Relaxed surfaces of Sc2S3 (P-1)

Miller indices refer to the conventional cell with roughly a = 6.5 Å, b = 6.3 Å, c = 18.0 Å, alpha = 92.8°, beta = 93.8°, gamma = 119.5°. A slab's termination, or an adsorbate's site, needn't be the most stable one. Unless it was free, the lattice is the bulk crystal's, which may come from another functional.

A (001) slab (18 S and 12 Sc atoms), relaxed in r2SCAN:
30
Lattice="6.3326 0 0 3.1269 5.666 0 0 0 32.2384" pbc="T T F"
S 3.033 1.873 8.706
S 6.188 3.75 8.748
S 9.336 5.627 8.704
Sc 7.228 1.848 9.933
Sc 4.049 3.757 9.942
Sc 7.2 5.661 9.934
S 1.943 0.072 11.628
S 5.105 1.769 11.63
S 8.342 3.749 11.653
Sc 3.022 1.909 13.128
Sc 9.321 5.599 13.131
S 4.112 0.17 14.627
S 0.943 1.678 14.627
S 4.054 3.758 14.647
Sc 5.176 1.961 16.116
Sc 5.143 5.561 16.123
S 6.249 0.178 17.611
S 3.08 1.687 17.611
S 6.265 3.765 17.592
Sc 7.331 1.924 19.107
Sc 7.297 5.613 19.11
S 2.087 0.088 20.608
S 5.249 1.784 20.61
S 8.309 3.773 20.586
Sc 6.297 0.008 22.305
Sc 3.119 1.861 22.304
Sc 6.27 3.766 22.296
S 7.315 1.895 23.534
S 4.131 3.772 23.491
S 7.286 5.65 23.533

A (1-12) slab (54 S and 36 Sc atoms), relaxed in r2SCAN:
90
Lattice="6.4715 0 0 -2.3925 21.0967 0 0 0 27.266" pbc="T T F"
S 0.776 2.346 7.501
S 1.845 5.896 7.485
S 2.793 9.409 7.489
S 3.814 12.933 7.492
S -1.652 16.492 7.489
S -0.497 19.991 7.537
Sc 2.797 1.183 8.2
Sc -0.083 4.596 8.24
Sc 0.936 8.033 8.372
Sc 1.959 11.562 8.389
Sc 2.98 15.094 8.391
Sc 4.03 18.684 8.359
S 2.605 20.863 8.727
S 4.243 3.27 8.787
S 5.147 6.787 8.774
S -0.276 10.305 8.806
S 0.736 13.836 8.796
S 1.785 17.336 8.867
Sc 4.135 8.993 9.608
Sc -1.323 12.532 9.613
Sc -0.31 16.053 9.608
Sc 3.066 5.379 9.679
Sc 0.689 19.48 9.706
Sc 6.211 1.756 9.777
S 1.989 0.703 10.482
S 0.854 4.135 10.463
S 2.105 7.651 10.478
S 3.132 11.199 10.501
S 4.148 14.73 10.506
S -1.367 18.241 10.518
S 5.146 1.808 12.122
S 3.962 5.233 12.145
S 5.023 8.774 12.126
S -0.474 12.296 12.119
S 0.544 15.83 12.121
S 1.566 19.385 12.135
Sc -0.29 4.162 12.729
Sc 2.985 0.551 12.859
Sc 2.963 7.528 12.857
Sc 3.974 10.971 12.924
Sc -1.471 14.502 12.934
Sc -0.459 18.035 12.944
S 1.758 2.68 13.603
S 1.833 9.693 13.611
S 2.886 13.21 13.628
S 3.901 16.743 13.638
S 0.95 6.176 13.663
S -1.518 20.26 13.655
Sc 0.774 11.918 14.322
Sc 1.786 15.451 14.332
Sc 2.813 18.982 14.342
Sc 6.217 1.328 14.409
Sc -0.277 8.305 14.407
Sc 2.998 4.694 14.537
S 4.156 0.083 15.14
S 5.218 3.623 15.121
S 4.034 7.048 15.144
S 5.221 10.568 15.131
S -0.229 14.123 15.145
S 0.789 17.657 15.147
S 1.683 11.712 16.748
S 0.603 1.205 16.788
S 1.854 4.721 16.803
S 0.719 8.153 16.784
S 2.639 15.223 16.76
S 3.655 18.754 16.765
Sc 2.968 7.101 17.489
Sc -0.358 3.477 17.587
Sc -0.374 10.472 17.56
Sc 0.625 13.899 17.658
Sc 1.638 17.421 17.653
Sc 2.651 20.96 17.658
S 5.002 12.617 18.399
S 4.032 2.069 18.492
S 4.936 5.586 18.479
S 4.182 9.09 18.539
S -0.42 16.117 18.47
S 0.592 19.648 18.46
Sc 1.772 0.824 18.894
Sc 2.757 11.269 18.907
Sc 3.807 14.859 18.875
Sc -1.644 18.391 18.877
Sc 2.79 4.26 19.026
Sc -0.089 7.673 19.066
S 0.813 9.962 19.729
S 0.862 2.96 19.781
S 1.932 6.511 19.765
S 1.967 13.461 19.777
S 2.973 17.02 19.774
S 3.993 20.544 19.777

A (01-1) slab (36 S and 24 Sc atoms), relaxed in r2SCAN:
60
Lattice="6.5099 0 0 2.1993 18.2677 0 0 0 27.3376" pbc="T T F"
S 4.845 4.405 7.494
S 2.238 1.606 8.06
Sc 6.705 2.955 8.232
S 3.616 7.71 8.77
S 1.299 4.953 9.095
Sc 5.505 6.199 9.151
Sc 3.382 3.448 9.312
S 5.284 1.713 9.748
S 2.575 10.996 9.897
Sc 3.11 0.366 10.253
S 6.716 8.136 10.281
Sc 4.439 9.442 10.342
S 3.283 17.364 10.433
Sc 2.309 6.665 10.714
S 4.348 5.105 11.026
S 7.974 14.191 10.982
S 5.642 11.432 11.413
S 2.301 2.313 11.519
Sc 3.379 12.71 11.497
Sc 1.223 9.968 11.762
Sc 6.606 0.97 11.85
S 6.774 17.588 12.091
S 3.259 8.445 12.246
Sc 2.36 16.012 12.37
S 4.543 14.691 12.67
S 1.403 5.514 12.877
Sc 6.665 13.274 12.908
Sc 3.412 3.969 13.212
S 2.171 11.716 13.384
S 5.636 2.664 13.471
S 3.347 17.927 13.866
S 6.811 8.875 13.954
Sc 5.571 16.621 14.126
Sc 2.318 7.316 14.429
S 7.58 15.077 14.461
S 4.439 5.899 14.668
Sc 6.622 4.578 14.968
S 5.724 12.146 15.092
S 2.208 3.002 15.246
Sc 0.177 1.352 15.487
Sc 7.759 10.623 15.576
S 4.483 0.01 15.819
Sc 5.604 7.88 15.84
S 3.34 9.159 15.925
S 4.635 15.485 16.312
S 1.009 6.399 16.356
Sc 6.673 13.925 16.623
S 5.7 3.227 16.904
Sc 4.543 11.149 16.995
Sc 3.673 1.957 17.084
S 2.266 12.454 17.057
S 6.408 9.595 17.44
S 1.499 0.61 17.59
Sc 5.601 17.142 18.025
Sc 3.478 14.392 18.187
S 7.684 15.637 18.242
S 5.367 12.88 18.568
Sc 2.278 17.636 19.105
S 4.545 0.716 19.278
S 4.138 16.185 19.844

A (110) slab (72 S and 48 Sc atoms), relaxed in r2SCAN:
120
Lattice="11.0942 0 0 -0.2091 17.9731 0 0 0 29.6356" pbc="T T F"
S 3.683 13.3 7.425
Sc 1.835 11.935 8.37
S 8.994 16.473 8.675
S 3.36 10.122 8.785
Sc 5.138 11.78 8.766
S 5.183 16.74 8.767
S 1.791 16.646 8.852
S 7.304 10.726 9.084
S -0.077 10.578 9.171
S 5.66 4.586 9.392
Sc 3.526 14.926 9.397
S 9.488 4.266 9.582
Sc 10.851 15.489 9.787
Sc 9.06 9.115 10.026
Sc 7.234 17.333 10.065
Sc 3.77 0.018 10.162
S 1.518 13.488 10.222
Sc 7.319 3.175 10.323
S 10.817 7.383 10.302
Sc 1.684 8.882 10.279
S 5.35 13.384 10.6
S 9.243 13.472 10.705
Sc 10.86 2.703 10.808
S 3.476 7.384 10.95
S 7.462 7.424 10.975
S 9.039 1.176 11.107
S 5.754 1.289 11.102
S 1.879 1.37 11.287
Sc 5.437 5.807 11.435
Sc 7.315 11.884 11.374
Sc -0.056 11.885 11.493
Sc 9.347 5.831 11.635
S 3.523 16.145 11.853
S 10.863 16.3 12.131
S 9.128 10.276 12.188
S 7.351 16.186 12.244
S 1.757 10.254 12.334
S 7.342 4.267 12.513
S 5.629 10.205 12.462
S 0.118 4.284 12.638
S 3.897 4.145 12.776
Sc 5.374 14.706 12.914
Sc 9.163 14.501 12.994
Sc 3.689 8.595 13.114
Sc 7.418 8.579 13.283
Sc 1.766 17.363 13.25
Sc 9.15 17.838 13.27
Sc 5.711 2.5 13.442
Sc 2.006 2.71 13.505
S 7.203 13.065 13.653
S -0.041 13.045 13.807
S 5.514 7.018 13.86
S 3.732 13.008 13.904
S 9.332 7.048 14.037
S 3.752 0.96 14.292
S 2.022 7.002 14.28
S 0.26 1.007 14.384
S 7.476 0.953 14.527
Sc 1.763 11.439 14.644
Sc 5.571 11.372 14.704
Sc 0.075 5.503 14.932
Sc 3.883 5.436 14.992
S 9.264 15.922 15.108
S 1.894 15.915 15.344
S 5.386 15.867 15.252
S 3.624 9.873 15.355
S 7.408 9.827 15.599
S 1.914 3.866 15.732
S 5.687 3.83 15.828
S 0.132 9.857 15.775
S 9.538 3.809 15.983
Sc 3.64 14.164 16.131
Sc -0.065 14.375 16.193
Sc 9.322 8.296 16.352
Sc 7.381 17.009 16.366
Sc 3.671 17.485 16.385
Sc 1.957 8.279 16.521
Sc 7.577 2.374 16.642
Sc 0.272 2.168 16.721
S 1.749 12.729 16.86
S 5.528 12.59 16.998
S 9.398 12.608 17.123
S 0.017 6.67 17.173
S 3.889 6.62 17.302
S 9.389 0.689 17.392
S 7.612 6.598 17.448
S 5.878 0.575 17.504
S 2.123 0.73 17.783
Sc 7.393 11.044 18
Sc 5.702 4.99 18.143
Sc 0.209 11.067 18.201
Sc 9.425 4.991 18.261
S 3.767 15.504 18.349
S -0.108 15.585 18.533
S 7.702 15.698 18.529
S 2.17 9.491 18.685
S 9.278 9.451 18.661
Sc 5.88 14.171 18.827
S 7.497 3.403 18.931
S 0.296 3.49 19.035
S 5.923 9.491 19.334
Sc 9.421 13.7 19.313
S 4.128 3.387 19.414
Sc 3.962 7.993 19.357
Sc 1.876 16.857 19.474
Sc 7.681 7.76 19.61
Sc 9.297 17.514 19.571
Sc 5.89 1.385 19.848
S 7.252 12.608 20.053
Sc 2.12 1.949 20.239
S -0.014 12.288 20.243
S 5.723 6.297 20.464
S 9.437 6.148 20.552
S 3.855 0.229 20.784
S 0.463 0.135 20.869
Sc 0.508 5.094 20.869
S 2.286 6.752 20.85
S 7.746 0.401 20.961
Sc 3.811 4.94 21.266
S 1.964 3.574 22.211

A (10-2) slab (54 S and 36 Sc atoms), relaxed in r2SCAN:
90
Lattice="6.3326 0 0 0.9383 20.2158 0 0 0 30.7924" pbc="T T F"
S 5.28 12.431 7.379
S 4.363 8.884 7.938
Sc 6.239 10.529 8.454
S 2.006 18.807 8.74
S 1.251 8.367 9.029
S 3.206 15.371 9.008
Sc 5.568 7.198 9.151
S 2.031 11.752 9.285
Sc 4.227 13.075 9.395
Sc 4.065 19.746 9.552
S 6.038 4.773 9.704
Sc 1.19 16.428 9.66
S 5.083 1.194 10.039
Sc 3.129 9.626 10.051
S 5.361 17.83 10.166
S 6.188 14.466 10.522
Sc 0.74 2.811 10.728
S 5.22 11.057 10.677
Sc 0.916 19.361 11.019
S 4.154 7.48 11.173
S 1.979 0.61 11.425
Sc 4.154 15.784 11.353
S 2.951 3.834 11.511
Sc 0.96 12.347 11.531
S 1.997 17.206 11.9
Sc 5.062 5.306 12.018
S 3.136 13.601 12.079
Sc 4.074 1.687 12.417
S 1.94 10.05 12.422
S 6.136 3.132 12.93
S 0.868 6.465 12.951
S 6.102 19.742 13.28
Sc 2.957 7.958 13.394
S 5.045 16.111 13.735
Sc 1.974 4.368 13.82
S 6.257 12.694 13.931
Sc 0.858 17.387 14.216
S 4.032 5.765 14.292
S 5.051 9.111 14.353
Sc 4.013 13.779 14.408
S 3.019 2.152 14.68
Sc 0.849 10.488 14.704
S 2.915 18.757 15.112
Sc 6.143 6.996 15.215
S 2 15.318 15.178
S 2.846 11.835 15.614
Sc 5.036 20.157 15.578
S 1.931 8.396 15.68
S 0.888 4.785 16.112
Sc 3.997 16.664 16.088
Sc 0.833 13.373 16.385
S 6.127 18.042 16.439
S 6.208 1.172 16.501
Sc 3.987 9.766 16.577
S 4.922 14.459 16.862
Sc 1.934 2.569 16.972
S 6.133 11.042 17.057
Sc 1.889 19.194 17.399
S 5.077 7.41 17.512
S 3.039 0.472 17.842
S 4.105 3.805 17.862
Sc 6.167 5.249 18.375
S 2.906 17.103 18.371
S 1.71 13.552 18.714
Sc 5.178 1.631 18.774
S 2.849 9.947 18.892
S 0.957 3.103 19.282
Sc 3.886 14.806 19.261
S 1.929 6.326 19.367
Sc 0.692 11.369 19.44
S 7.024 19.672 19.619
Sc 3.93 7.792 19.773
Sc 3.168 4.126 20.064
S 5.958 16.096 20.115
S 4.99 12.687 20.271
S 5.817 9.323 20.627
Sc 1.717 17.527 20.741
S 5.158 5.743 20.754
S 4.202 2.164 21.088
Sc 3.656 10.725 21.133
Sc 0.781 7.407 21.24
Sc 6.951 14.078 21.398
S 2.815 15.401 21.507
Sc 5.611 19.955 21.641
S 1.64 11.782 21.784
S 3.595 18.786 21.763
S 2.84 8.346 22.053
Sc 4.939 16.624 22.338
S 6.815 18.269 22.854
S 5.898 14.722 23.413
